Relaxed structures from a DFT study of interstitial Cr inside the layer in free-standing monolayer 2H-MoS2

They can include metastable forms and reference structures, such as a clean host or a free molecule. Learned potentials proposed many of the starting structures, and made any amorphous part.

A slab (CrMo36S72, charge +1, net moment 5 μB), relaxed in r2SCAN+rVV10:
109
Lattice="19.0338 0 0 -9.5169 16.4837 0 0 0 19" pbc="T T F"
S 0.001 2.183 7.774
S -7.625 15.392 7.774
S 7.628 15.392 7.774
S 3.197 1.845 7.987
S 6.364 1.84 7.991
S 9.518 1.835 7.999
S 12.672 1.84 7.991
S 15.84 1.845 7.987
S -1.616 4.649 7.986
S 1.619 4.648 7.986
S 4.776 4.59 7.991
S 7.938 4.582 7.998
S 11.099 4.582 7.998
S 14.26 4.59 7.991
S -3.177 7.345 7.994
S 3.18 7.345 7.994
S 6.349 7.324 7.998
S 9.518 7.319 7.998
S 12.687 7.324 7.999
S 0.001 7.351 7.99
S -4.744 10.058 7.994
S -1.581 10.076 7.997
S 1.584 10.076 7.997
S 4.747 10.058 7.994
S 7.931 10.053 7.991
S 11.106 10.053 7.991
S -6.298 12.759 7.986
S -3.149 12.808 7.99
S 0.001 12.816 7.997
S 3.152 12.808 7.99
S 6.301 12.759 7.986
S 9.518 12.794 7.987
S -4.681 15.56 7.986
S -1.565 15.564 7.994
S 1.568 15.564 7.994
S 4.684 15.56 7.986
Mo 0.002 0 8.338
Mo 6.378 0.005 9.549
Mo 12.658 0.005 9.549
Mo -1.599 2.802 9.521
Mo 1.602 2.802 9.521
Mo 4.773 2.755 9.543
Mo 14.263 2.755 9.543
Mo 0.001 5.528 9.543
Mo 3.194 5.52 9.549
Mo 15.842 5.52 9.549
Mo 6.334 10.959 9.549
Mo 9.518 10.973 9.543
Mo 12.702 10.958 9.549
Mo -7.889 13.696 9.521
Mo -4.728 13.72 9.543
Mo 4.731 13.72 9.543
Mo 7.892 13.696 9.521
Mo -6.288 16.468 9.521
Mo 6.291 16.469 9.521
Mo 9.518 0.002 9.556
Mo 7.938 2.753 9.555
Mo 11.099 2.753 9.555
Mo 6.354 5.496 9.555
Mo 9.518 5.494 9.558
Mo 12.683 5.496 9.555
Mo -4.759 8.241 9.556
Mo -1.586 8.25 9.555
Mo 1.588 8.25 9.555
Mo 4.762 8.241 9.556
Mo 7.934 8.234 9.555
Mo 11.102 8.234 9.555
Mo -3.164 10.984 9.555
Mo 0.001 10.989 9.558
Mo 3.167 10.984 9.555
Mo -1.577 13.733 9.555
Mo 1.58 13.733 9.555
Cr 0.002 0 10.681
S 3.175 1.832 11.071
S 6.352 1.838 11.108
S 9.518 1.836 11.114
S 12.685 1.838 11.108
S 15.862 1.832 11.071
S -1.607 4.619 11.09
S 1.609 4.619 11.09
S 4.769 4.58 11.108
S 7.935 4.581 11.115
S 11.101 4.581 11.115
S 14.268 4.58 11.108
S -3.175 7.337 11.115
S 0.001 7.339 11.113
S 3.178 7.337 11.115
S 6.35 7.324 11.114
S 9.518 7.322 11.115
S 12.687 7.324 11.114
S -4.75 10.064 11.115
S -1.583 10.074 11.116
S 1.586 10.074 11.116
S 4.753 10.064 11.114
S 7.935 10.065 11.108
S 11.101 10.065 11.108
S -6.32 12.782 11.09
S -3.16 12.814 11.113
S 0.001 12.818 11.116
S 3.163 12.814 11.113
S 6.322 12.782 11.09
S 9.518 12.819 11.071
S -4.712 15.567 11.09
S -1.573 15.566 11.115
S 1.576 15.566 11.115
S 4.714 15.567 11.09
S 0.001 2.098 11.226
S -7.698 15.434 11.226
S 7.701 15.435 11.226

A slab (CrMo36S72, charge +2), relaxed in HSE06:
109
Lattice="18.902 0 0 -9.451 16.3696 0 0 0 19" pbc="T T F"
S 6.316 1.826 7.948
S 9.443 1.826 7.948
S 7.88 4.554 7.947
S -1.572 4.762 7.854
S -3.167 7.335 7.947
S 0.024 7.335 7.947
S 3.166 7.283 7.948
S 6.31 7.273 7.947
S 9.45 7.273 7.947
S 12.594 7.283 7.948
S -4.717 10.007 7.943
S -1.571 10.019 7.944
S 1.574 10.007 7.943
S 4.729 9.991 7.948
S 11.031 9.991 7.948
S -6.255 12.686 7.946
S -3.134 12.726 7.944
S -0.008 12.726 7.944
S 3.113 12.686 7.946
S -7.687 15.354 7.853
S -4.66 15.449 7.946
S 1.517 15.449 7.946
S 4.543 15.354 7.853
S -1.571 15.456 7.943
S -0.021 1.805 8.001
S 3.175 1.824 7.956
S 12.585 1.825 7.956
S 15.781 1.806 8.001
S 1.594 4.564 7.956
S 4.741 4.555 7.952
S 11.019 4.555 7.952
S 14.166 4.564 7.956
S 7.88 9.992 7.952
S 6.298 12.713 7.955
S 9.462 12.712 7.955
S 7.882 15.49 8.001
Mo 6.332 0.003 9.499
Mo 9.427 0.003 9.5
Cr 17.33 0.91 9.5
Mo 4.745 2.731 9.5
Mo 7.88 2.739 9.5
Mo 11.015 2.731 9.5
Mo 1.616 2.75 9.5
Mo 14.144 2.75 9.501
Mo -1.571 3.16 9.501
Mo -3.159 5.531 9.501
Mo 0.017 5.531 9.501
Mo 3.163 5.47 9.5
Mo 6.311 5.461 9.5
Mo 9.449 5.461 9.5
Mo 12.596 5.47 9.5
Mo -4.737 8.209 9.5
Mo -1.571 8.217 9.5
Mo 1.595 8.209 9.5
Mo 4.738 8.181 9.5
Mo 7.88 8.179 9.5
Mo 11.022 8.181 9.499
Mo -6.284 10.889 9.499
Mo -3.143 10.916 9.499
Mo 0.001 10.916 9.499
Mo 3.142 10.889 9.5
Mo 6.299 10.9 9.5
Mo 9.461 10.9 9.499
Mo -7.814 13.595 9.499
Mo -4.694 13.626 9.499
Mo -1.571 13.639 9.499
Mo 1.551 13.627 9.499
Mo 4.672 13.595 9.5
Mo 7.88 13.6 9.5
Mo -9.074 16.156 9.5
Mo 5.931 16.155 9.499
Mo -6.227 16.345 9.5
Mo 3.084 16.345 9.5
S -0.021 1.805 10.999
S 3.176 1.824 11.044
S 12.584 1.824 11.044
S 15.781 1.805 10.999
S 1.594 4.564 11.045
S 4.741 4.555 11.048
S 11.019 4.555 11.048
S 14.166 4.564 11.044
S 7.88 9.992 11.048
S 6.298 12.713 11.044
S 9.462 12.712 11.044
S 7.881 15.49 10.998
S 6.317 1.826 11.051
S 9.443 1.826 11.052
S 7.88 4.554 11.052
S -1.572 4.762 11.147
S -3.167 7.336 11.053
S 0.024 7.336 11.053
S 3.166 7.284 11.052
S 6.31 7.273 11.052
S 9.45 7.274 11.052
S 12.594 7.284 11.052
S -4.717 10.008 11.056
S -1.571 10.019 11.055
S 1.574 10.007 11.056
S 4.729 9.991 11.052
S 11.031 9.991 11.051
S -6.255 12.685 11.053
S -3.134 12.726 11.055
S -0.009 12.726 11.055
S 3.113 12.686 11.053
S -7.686 15.354 11.146
S -4.66 15.449 11.053
S 1.517 15.449 11.053
S 4.544 15.355 11.146
S -1.571 15.456 11.056

A slab (CrMo36S72, charge +2), relaxed in HSE06:
109
Lattice="18.902 0 0 -9.451 16.3696 0 0 0 19" pbc="T T F"
S 0.001 2.207 7.819
S -7.539 15.267 7.819
S 7.541 15.266 7.819
S 3.182 1.837 8.006
S 6.326 1.831 8.013
S 9.452 1.825 8.023
S 12.579 1.831 8.013
S 15.722 1.837 8.006
S -1.613 4.639 8.009
S 1.615 4.639 8.009
S 4.748 4.562 8.013
S 7.885 4.552 8.022
S 11.019 4.552 8.022
S 14.156 4.562 8.013
S -3.158 7.3 8.018
S 0.001 7.309 8.014
S 3.16 7.3 8.018
S 6.307 7.273 8.023
S 9.452 7.267 8.022
S 12.597 7.273 8.023
S -4.708 9.984 8.018
S -1.569 10.007 8.024
S 1.572 10.007 8.024
S 4.71 9.984 8.018
S 7.875 9.978 8.013
S 11.029 9.978 8.013
S -6.24 12.653 8.009
S -3.12 12.716 8.014
S 0.001 12.727 8.024
S 3.123 12.716 8.014
S 6.242 12.653 8.009
S 9.452 12.697 8.006
S -4.626 15.449 8.009
S 4.628 15.449 8.009
S -1.549 15.456 8.018
S 1.551 15.456 8.018
Mo 0.001 0 8.357
Mo -1.585 2.8 9.531
Mo 1.587 2.8 9.531
Mo -7.818 13.597 9.531
Mo 7.82 13.597 9.531
Mo -6.232 16.343 9.531
Mo 6.234 16.343 9.531
Mo 6.343 0.008 9.565
Mo 9.452 0.005 9.575
Mo 12.561 0.008 9.565
Mo 4.743 2.738 9.557
Mo 7.884 2.736 9.572
Mo 11.02 2.736 9.572
Mo 14.162 2.738 9.557
Mo 0.001 5.501 9.559
Mo 3.179 5.489 9.565
Mo 6.312 5.459 9.572
Mo 9.452 5.457 9.575
Mo 12.592 5.459 9.572
Mo 15.726 5.489 9.565
Mo -1.576 8.195 9.574
Mo 1.578 8.195 9.574
Mo 4.73 8.183 9.575
Mo 7.88 8.175 9.572
Mo 11.024 8.175 9.572
Mo 14.174 8.183 9.575
Mo -3.141 10.907 9.574
Mo 0.001 10.913 9.578
Mo 3.144 10.907 9.574
Mo 6.287 10.874 9.565
Mo 9.452 10.895 9.557
Mo 12.617 10.874 9.565
Mo -4.686 13.619 9.559
Mo -1.565 13.638 9.574
Mo 1.567 13.638 9.574
Mo 4.688 13.619 9.559
Cr 0.001 0 10.567
S 3.156 1.822 11.072
S 6.31 1.829 11.118
S 9.452 1.826 11.125
S 12.594 1.829 11.118
S 15.749 1.822 11.072
S 4.74 4.55 11.118
S 14.165 4.55 11.118
S -1.603 4.602 11.096
S 1.605 4.602 11.096
S 7.882 4.55 11.126
S 11.023 4.55 11.126
S -3.157 7.289 11.127
S 0.001 7.293 11.125
S 3.159 7.289 11.127
S 6.308 7.272 11.125
S 9.452 7.27 11.126
S 12.596 7.272 11.125
S -4.716 9.991 11.127
S -1.572 10.005 11.129
S 1.574 10.005 11.129
S 4.718 9.991 11.127
S 7.882 9.992 11.118
S 11.023 9.992 11.117
S -6.267 12.68 11.096
S -3.134 12.724 11.125
S 0.001 12.73 11.129
S 3.137 12.724 11.125
S 6.269 12.68 11.096
S 9.452 12.728 11.072
S -4.663 15.458 11.096
S -1.559 15.46 11.127
S 1.561 15.46 11.127
S 4.665 15.458 11.096
S 0.001 2.101 11.181
S -7.631 15.32 11.181
S 7.633 15.32 11.181

A slab (CrMo36S72, charge +2, net moment 2 μB), relaxed in HSE06:
109
Lattice="18.902 0 0 -9.451 16.3696 0 0 0 19" pbc="T T F"
S 0.007 2.213 7.767
S -7.533 15.272 7.777
S 7.558 15.278 7.821
S 3.177 1.834 8.033
S 6.322 1.83 8.04
S 12.576 1.829 8.04
S 15.716 1.843 8.024
S -1.614 4.631 8.027
S 1.606 4.631 8.024
S 4.747 4.56 8.04
S 14.154 4.564 8.04
S -3.158 7.299 8.046
S 0.001 7.305 8.044
S 3.159 7.296 8.049
S -4.709 9.985 8.046
S 4.715 9.989 8.05
S 7.872 9.976 8.04
S 11.031 9.975 8.04
S -6.249 12.657 8.029
S -3.124 12.717 8.044
S 3.131 12.72 8.046
S 6.26 12.671 8.037
S 9.454 12.686 8.022
S -4.64 15.445 8.026
S -1.554 15.457 8.05
S 4.653 15.454 8.037
S 9.451 1.822 8.052
S 7.882 4.55 8.052
S 11.018 4.551 8.051
S 6.304 7.273 8.052
S 9.451 7.265 8.051
S 12.597 7.273 8.051
S -1.569 10.007 8.054
S 1.574 10.009 8.055
S 0.004 12.728 8.055
S 1.558 15.458 8.05
Mo 0.015 0.011 8.25
Mo -1.595 2.791 9.542
Mo 1.58 2.798 9.546
Mo -7.838 13.593 9.543
Mo -6.24 16.341 9.549
Mo 6.326 0.007 9.592
Mo 9.452 0.004 9.604
Mo 12.575 0.01 9.594
Mo 4.741 2.737 9.583
Mo 7.881 2.732 9.601
Mo 11.019 2.734 9.601
Mo 14.158 2.737 9.581
Mo 0 5.486 9.582
Mo 3.17 5.476 9.591
Mo 6.307 5.459 9.601
Mo 9.45 5.455 9.605
Mo 12.592 5.459 9.601
Mo 15.73 5.485 9.59
Mo -1.576 8.193 9.603
Mo 1.578 8.194 9.603
Mo 4.73 8.183 9.604
Mo 7.878 8.175 9.601
Mo 11.024 8.174 9.601
Mo 14.174 8.183 9.603
Mo -3.144 10.908 9.603
Mo 0.002 10.914 9.608
Mo 3.149 10.91 9.605
Mo 6.295 10.884 9.593
Mo 9.45 10.892 9.581
Mo 12.615 10.879 9.591
Mo -4.7 13.626 9.583
Mo -1.566 13.639 9.604
Mo 1.572 13.64 9.605
Mo 4.703 13.628 9.587
Mo 7.856 13.605 9.555
Mo 6.259 16.367 9.557
Cr 0.003 0.001 10.507
S 3.142 1.816 11.089
S 6.304 1.827 11.146
S 12.596 1.829 11.146
S 15.755 1.834 11.096
S 4.734 4.545 11.145
S 14.166 4.549 11.143
S -1.6 4.579 11.118
S 1.593 4.582 11.123
S 0 7.284 11.15
S 7.882 9.993 11.145
S 11.023 9.993 11.143
S -6.287 12.695 11.118
S 6.293 12.701 11.121
S 9.464 12.724 11.097
S -4.687 15.458 11.124
S 4.695 15.467 11.122
S 9.451 1.824 11.155
S -0.005 2.064 11.217
S 7.878 4.548 11.155
S 11.022 4.549 11.155
S -3.155 7.285 11.154
S 3.156 7.281 11.152
S 6.305 7.272 11.155
S 9.451 7.27 11.155
S 12.596 7.272 11.154
S -4.72 9.994 11.154
S -1.573 10.005 11.157
S 1.577 10.005 11.158
S 4.726 9.996 11.154
S -3.143 12.728 11.151
S 0.002 12.732 11.158
S 3.147 12.73 11.154
S -7.666 15.333 11.219
S 7.673 15.342 11.233
S -1.567 15.462 11.153
S 1.569 15.464 11.154

A slab (CrMo36S72, charge +2, net moment 4 μB), relaxed in HSE06:
109
Lattice="18.902 0 0 -9.451 16.3696 0 0 0 19" pbc="T T F"
S 0.013 2.214 7.761
S -7.525 15.272 7.759
S 7.586 15.292 7.859
S 3.181 1.836 8.035
S 6.322 1.83 8.046
S 12.575 1.828 8.045
S 15.712 1.838 8.025
S -1.612 4.626 8.027
S 1.609 4.622 8.031
S 4.746 4.559 8.046
S 14.152 4.564 8.039
S -3.157 7.298 8.045
S 0.003 7.304 8.044
S -4.709 9.986 8.046
S 7.871 9.976 8.045
S 11.028 9.974 8.04
S -6.25 12.66 8.028
S -3.124 12.719 8.044
S 6.262 12.674 8.042
S 9.448 12.688 8.026
S -4.643 15.451 8.031
S 4.656 15.455 8.042
S 9.45 1.823 8.058
S 7.881 4.55 8.058
S 11.016 4.55 8.055
S 3.16 7.295 8.053
S 6.304 7.272 8.058
S 9.449 7.265 8.055
S 12.596 7.272 8.052
S -1.567 10.008 8.054
S 1.576 10.009 8.058
S 4.716 9.99 8.055
S 0.005 12.73 8.058
S 3.135 12.723 8.053
S -1.553 15.458 8.053
S 1.559 15.458 8.055
Mo 0.038 0.02 8.215
Mo -1.593 2.779 9.54
Mo -7.839 13.6 9.54
Mo 6.328 0.007 9.596
Mo 9.452 0.004 9.609
Mo 12.577 0.009 9.6
Mo 15.703 0.004 9.567
Mo 4.74 2.736 9.591
Mo 7.88 2.733 9.607
Mo 11.019 2.735 9.606
Mo 14.158 2.741 9.583
Mo 1.58 2.781 9.552
Mo 0 5.485 9.582
Mo 3.171 5.476 9.596
Mo 6.307 5.458 9.607
Mo 9.45 5.456 9.609
Mo 12.592 5.459 9.602
Mo 15.729 5.481 9.588
Mo -1.575 8.192 9.602
Mo 1.578 8.192 9.605
Mo 4.73 8.183 9.609
Mo 7.878 8.175 9.606
Mo 11.024 8.175 9.602
Mo 14.174 8.183 9.602
Mo -3.144 10.909 9.602
Mo 0.003 10.914 9.61
Mo 3.15 10.911 9.61
Mo 6.296 10.887 9.6
Mo 9.453 10.891 9.584
Mo 12.612 10.881 9.589
Mo -4.701 13.626 9.582
Mo -1.567 13.639 9.606
Mo 1.573 13.641 9.61
Mo 4.709 13.631 9.595
Mo 7.855 13.597 9.568
Mo -6.251 16.346 9.552
Cr 0.04 0.021 10.541
S 3.143 1.813 11.1
S 12.598 1.831 11.149
S 15.754 1.836 11.101
S -1.599 4.574 11.114
S 1.592 4.576 11.123
S 14.167 4.551 11.144
S 7.884 9.994 11.15
S 11.025 9.993 11.145
S -6.288 12.697 11.115
S 6.293 12.702 11.133
S 9.468 12.726 11.101
S -4.691 15.46 11.123
S 4.696 15.469 11.132
S 6.303 1.825 11.151
S 9.451 1.824 11.16
S -0.012 2.077 11.24
S 4.733 4.546 11.151
S 7.878 4.548 11.161
S 11.023 4.55 11.158
S -3.155 7.283 11.151
S -0.001 7.281 11.15
S 3.155 7.281 11.157
S 6.305 7.272 11.16
S 9.452 7.271 11.158
S 12.598 7.273 11.154
S -4.721 9.995 11.152
S -1.574 10.004 11.156
S 1.576 10.004 11.16
S 4.726 9.996 11.16
S -3.145 12.728 11.151
S 0.001 12.732 11.161
S 3.148 12.73 11.159
S -7.656 15.319 11.241
S 7.692 15.354 11.236
S -1.567 15.461 11.157
S 1.569 15.464 11.16

A slab (CrMo36S72, charge +1, net moment 1 μB), relaxed in HSE06:
109
Lattice="18.902 0 0 -9.451 16.3696 0 0 0 19" pbc="T T F"
S 0 2.194 7.788
S -7.55 15.272 7.788
S 7.551 15.272 7.788
S 3.177 1.834 8.013
S 6.321 1.827 8.017
S 9.451 1.822 8.026
S 12.581 1.827 8.017
S 15.725 1.834 8.013
S -1.607 4.627 8.011
S 1.607 4.627 8.011
S 4.743 4.561 8.017
S 7.882 4.551 8.026
S 11.02 4.551 8.026
S 14.159 4.561 8.017
S -3.156 7.297 8.021
S 0 7.306 8.017
S 3.157 7.297 8.021
S 6.304 7.273 8.026
S 9.451 7.268 8.026
S 12.598 7.273 8.026
S -4.71 9.987 8.021
S -1.57 10.006 8.026
S 1.571 10.006 8.026
S 4.71 9.987 8.021
S 7.873 9.982 8.017
S 11.03 9.982 8.017
S -6.247 12.665 8.011
S -3.123 12.716 8.018
S 0 12.726 8.026
S 3.124 12.716 8.018
S 6.248 12.665 8.011
S 9.451 12.701 8.013
S -4.64 15.448 8.011
S 4.641 15.448 8.011
S -1.553 15.455 8.022
S 1.553 15.455 8.022
Mo 0 0 8.362
Mo -1.585 2.791 9.533
Mo 1.586 2.791 9.533
Mo -7.827 13.601 9.533
Mo 7.827 13.601 9.533
Mo -6.241 16.347 9.533
Mo 6.241 16.347 9.533
Mo 6.337 0.003 9.567
Mo 9.451 0.001 9.577
Mo 12.566 0.003 9.567
Mo 4.74 2.736 9.56
Mo 7.882 2.734 9.574
Mo 11.021 2.734 9.574
Mo 14.163 2.736 9.56
Mo 0 5.497 9.561
Mo 3.172 5.485 9.567
Mo 6.309 5.458 9.574
Mo 9.451 5.456 9.577
Mo 12.594 5.458 9.574
Mo 15.731 5.485 9.567
Mo -4.727 8.184 9.577
Mo -1.576 8.195 9.576
Mo 1.576 8.195 9.576
Mo 4.727 8.184 9.576
Mo 7.878 8.177 9.574
Mo 11.024 8.177 9.574
Mo -3.142 10.907 9.576
Mo 0 10.913 9.58
Mo 3.142 10.907 9.576
Mo 6.286 10.88 9.567
Mo 9.451 10.897 9.56
Mo 12.616 10.88 9.567
Mo -4.69 13.621 9.561
Mo -1.566 13.637 9.576
Mo 1.567 13.637 9.576
Mo 4.691 13.621 9.561
Cr 0 0 10.561
S 3.151 1.819 11.072
S 6.306 1.825 11.118
S 9.451 1.823 11.126
S 12.596 1.825 11.118
S 15.752 1.819 11.072
S 4.734 4.549 11.118
S 7.879 4.549 11.126
S 11.023 4.549 11.127
S 14.168 4.549 11.118
S -1.597 4.59 11.098
S 1.598 4.59 11.097
S -3.155 7.287 11.127
S 0 7.29 11.126
S 3.155 7.287 11.127
S 6.305 7.273 11.125
S 9.451 7.272 11.126
S 12.598 7.273 11.125
S -4.718 9.994 11.127
S -1.573 10.005 11.13
S 1.573 10.005 11.13
S 4.718 9.994 11.127
S 7.879 9.995 11.118
S 11.023 9.995 11.118
S -6.274 12.691 11.098
S -3.137 12.724 11.126
S 0 12.729 11.13
S 3.138 12.724 11.126
S 6.275 12.691 11.098
S 9.451 12.732 11.072
S -4.676 15.458 11.098
S -1.563 15.458 11.127
S 1.563 15.458 11.127
S 4.677 15.458 11.098
S 0 2.09 11.212
S -7.641 15.325 11.212
S 7.642 15.325 11.212

A slab (CrMo36S72, charge +1, net moment 3 μB), relaxed in HSE06:
109
Lattice="18.902 0 0 -9.451 16.3696 0 0 0 19" pbc="T T F"
S 0 2.166 7.786
S -7.554 15.271 7.77
S 7.556 15.271 7.769
S 3.176 1.832 7.988
S 6.321 1.826 7.992
S 9.451 1.822 8.001
S 12.581 1.826 7.991
S 15.726 1.833 7.987
S -1.606 4.626 7.981
S 1.606 4.626 7.981
S 4.742 4.56 7.995
S 7.882 4.55 8.003
S 11.02 4.55 8.002
S 14.16 4.56 7.994
S -3.157 7.297 7.998
S 0 7.304 7.995
S 3.158 7.296 7.998
S 6.305 7.273 8.005
S 9.451 7.268 8.006
S 12.598 7.273 8.005
S -4.712 9.988 8.001
S -1.571 10.007 8.003
S 1.572 10.006 8.003
S 4.713 9.987 8
S 7.875 9.981 8
S 11.028 9.981 8
S -6.257 12.666 7.996
S -3.128 12.717 7.995
S 0 12.726 8.002
S 3.128 12.717 7.994
S 6.258 12.666 7.995
S 9.452 12.699 7.999
S -4.648 15.449 7.991
S 4.648 15.449 7.989
S -1.556 15.454 7.997
S 1.556 15.454 7.996
Mo 9.452 16.351 8.331
Mo 6.333 0.004 9.543
Mo 12.569 0.004 9.542
Mo 4.741 2.734 9.535
Mo 11.021 2.732 9.55
Mo 14.162 2.734 9.534
Mo -1.594 2.798 9.507
Mo 1.595 2.798 9.508
Mo 0 5.49 9.536
Mo 3.168 5.483 9.544
Mo 15.734 5.483 9.543
Mo 6.288 10.879 9.549
Mo 9.451 10.895 9.546
Mo 12.615 10.879 9.549
Mo -7.837 13.602 9.524
Mo -4.694 13.622 9.541
Mo 4.695 13.622 9.539
Mo 7.838 13.602 9.523
Mo -6.252 16.347 9.513
Mo 6.252 16.346 9.511
Mo 9.451 0.001 9.55
Mo 7.881 2.732 9.55
Mo 6.308 5.457 9.552
Mo 9.451 5.455 9.555
Mo 12.595 5.457 9.551
Mo -1.576 8.194 9.552
Mo 1.577 8.194 9.552
Mo 4.727 8.183 9.555
Mo 7.878 8.175 9.555
Mo 11.024 8.175 9.555
Mo 14.176 8.183 9.555
Mo -3.143 10.908 9.553
Mo 0 10.913 9.555
Mo 3.144 10.908 9.553
Mo -1.567 13.637 9.551
Mo 1.568 13.637 9.551
Cr 9.453 16.297 10.587
S 3.148 1.82 11.049
S 15.754 1.82 11.047
S 6.306 1.825 11.095
S 9.452 1.821 11.1
S 12.597 1.824 11.094
S 4.732 4.546 11.094
S 7.879 4.546 11.103
S 11.024 4.546 11.103
S 14.17 4.546 11.093
S -1.594 4.586 11.077
S 1.594 4.586 11.077
S -3.153 7.285 11.103
S 0 7.287 11.1
S 3.154 7.285 11.104
S 6.303 7.27 11.104
S 9.451 7.268 11.107
S 12.599 7.27 11.104
S -4.716 9.992 11.106
S -1.572 10.005 11.106
S 1.573 10.005 11.106
S 4.717 9.993 11.106
S 7.877 9.992 11.101
S 11.025 9.992 11.102
S -6.275 12.689 11.08
S -3.138 12.725 11.103
S 0.001 12.73 11.104
S 3.139 12.725 11.102
S 6.275 12.69 11.079
S 9.451 12.727 11.067
S -4.679 15.46 11.075
S -1.564 15.459 11.101
S 1.565 15.459 11.1
S 4.68 15.46 11.073
S 0 2.046 11.165
S -7.618 15.318 11.231
S 7.62 15.32 11.228

A slab (CrMo36S72, charge +1, net moment 5 μB), relaxed in HSE06:
109
Lattice="18.902 0 0 -9.451 16.3696 0 0 0 19" pbc="T T F"
S 0 2.186 7.776
S -7.557 15.276 7.775
S 7.558 15.276 7.776
S 3.175 1.833 7.992
S 6.32 1.827 7.996
S 9.451 1.822 8.004
S 12.583 1.827 7.996
S 15.728 1.833 7.992
S -1.607 4.618 7.992
S 1.607 4.618 7.992
S 4.743 4.559 7.996
S 7.882 4.55 8.004
S 11.021 4.55 8.004
S 14.16 4.559 7.996
S -3.156 7.295 7.999
S 0 7.301 7.995
S 3.157 7.295 7.999
S 6.304 7.273 8.004
S 9.451 7.268 8.004
S 12.598 7.273 8.004
S -4.712 9.989 7.999
S -1.571 10.006 8.003
S 1.571 10.006 8.003
S 4.712 9.989 7.999
S 7.874 9.983 7.996
S 11.029 9.983 7.996
S -6.255 12.669 7.992
S -3.127 12.719 7.995
S 0 12.727 8.003
S 3.128 12.719 7.995
S 6.255 12.669 7.992
S 9.451 12.704 7.992
S -4.648 15.452 7.992
S -1.555 15.456 7.999
S 1.556 15.456 7.999
S 4.648 15.452 7.992
Mo 0.001 0 8.304
Mo 6.334 0.004 9.546
Mo 12.569 0.005 9.546
Mo 4.739 2.736 9.539
Mo 14.163 2.736 9.539
Mo -1.588 2.782 9.516
Mo 1.589 2.782 9.516
Mo 0 5.491 9.54
Mo 3.171 5.483 9.546
Mo 15.731 5.483 9.546
Mo 6.288 10.882 9.546
Mo 9.451 10.897 9.539
Mo 12.614 10.882 9.546
Mo -7.836 13.603 9.516
Mo -4.695 13.624 9.54
Mo 4.696 13.624 9.54
Mo 7.836 13.603 9.516
Mo -6.247 16.354 9.516
Mo 6.248 16.354 9.516
Mo 9.451 0.001 9.554
Mo 7.881 2.734 9.553
Mo 11.021 2.734 9.553
Mo 6.309 5.458 9.552
Mo 9.451 5.456 9.555
Mo 12.594 5.458 9.553
Mo -4.726 8.184 9.554
Mo -1.575 8.193 9.553
Mo 1.576 8.193 9.553
Mo 4.727 8.184 9.554
Mo 7.878 8.177 9.552
Mo 11.024 8.177 9.552
Mo -3.143 10.908 9.553
Mo 0 10.913 9.555
Mo 3.144 10.908 9.553
Mo -1.567 13.638 9.553
Mo 1.568 13.638 9.553
Cr 0.001 0 10.667
S 3.152 1.819 11.057
S 6.307 1.826 11.097
S 9.451 1.823 11.103
S 12.596 1.826 11.097
S 15.751 1.819 11.057
S 4.735 4.549 11.097
S 7.879 4.549 11.104
S 11.023 4.549 11.104
S 14.168 4.549 11.097
S -1.597 4.586 11.077
S 1.597 4.586 11.077
S -3.154 7.286 11.104
S 0 7.288 11.103
S 3.155 7.286 11.104
S 6.304 7.273 11.103
S 9.451 7.272 11.104
S 12.598 7.273 11.103
S -4.718 9.995 11.104
S -1.573 10.005 11.105
S 1.573 10.005 11.105
S 4.718 9.995 11.104
S 7.879 9.995 11.097
S 11.023 9.995 11.097
S -6.277 12.693 11.077
S -3.139 12.726 11.103
S 0 12.73 11.105
S 3.14 12.725 11.103
S 6.278 12.693 11.077
S 9.451 12.73 11.057
S -4.68 15.459 11.077
S -1.563 15.458 11.104
S 1.564 15.458 11.104
S 4.681 15.459 11.077
S 0 2.1 11.225
S -7.632 15.319 11.224
S 7.633 15.32 11.225
